Relaxed structures: Ni(111) on CdF2(111) (fluorite structure)

The metal film is strained to fit the substrate, and the learned potential PET-MAD placed it. DFT then relaxed the substrate's upper half and the film's two nearest planes, with the rest of the film rigid.

The substrate's slab alone (9 Cd and 18 F atoms), relaxed in r2SCAN+rVV10:
27
Lattice="0 6.57 0 -5.6898 -3.285 0 0 0 26.8215" pbc="T T F"
F -3.796 2.188 5.5
F -0.002 2.188 5.5
F -1.899 5.473 5.5
Cd -1.899 1.092 6.283
Cd -3.796 4.377 6.283
Cd -0.002 4.377 6.283
F -3.795 -0.002 7.06
F -1.899 3.283 7.06
F -0.002 6.567 7.06
F -3.794 -2.191 8.609
F -1.897 1.094 8.609
F -0.001 4.379 8.609
Cd -3.793 0 9.387
Cd 0 0 9.387
Cd -1.897 3.285 9.387
F -1.897 -1.096 10.165
F -3.794 2.189 10.165
F -0.001 2.189 10.165
F -3.796 -0.002 11.714
F -1.899 3.283 11.714
F -0.003 6.568 11.714
Cd -3.796 2.187 12.49
Cd -0.003 2.187 12.49
Cd -1.9 5.472 12.49
F -3.797 -2.193 13.274
F -1.9 1.093 13.274
F -0.004 4.377 13.274

The strained film alone (28 Ni atoms), relaxed in r2SCAN+rVV10:
28
Lattice="0 6.57 0 -5.6898 -3.285 0 0 0 26.8215" pbc="T T F"
Ni -2.808 -1.269 15.557
Ni -5.247 -0.8 15.557
Ni -1.182 0.608 15.557
Ni -3.621 1.077 15.557
Ni -1.995 2.954 15.557
Ni -4.434 3.424 15.557
Ni -0.369 4.832 15.557
Ni -4.163 -1.738 17.524
Ni -2.538 0.139 17.524
Ni -4.976 0.608 17.524
Ni -0.912 2.016 17.524
Ni -3.351 2.485 17.524
Ni -1.725 4.362 17.524
Ni -0.099 6.24 17.524
Ni -5.519 -2.208 19.501
Ni -1.455 -0.801 19.501
Ni -3.894 -0.331 19.501
Ni -2.268 1.546 19.501
Ni -4.707 2.015 19.501
Ni -0.642 3.423 19.501
Ni -3.081 3.892 19.501
Ni -2.81 -1.27 21.503
Ni -5.248 -0.8 21.503
Ni -1.184 0.607 21.503
Ni -3.623 1.077 21.503
Ni -1.997 2.954 21.503
Ni -4.436 3.423 21.503
Ni -0.371 4.831 21.503
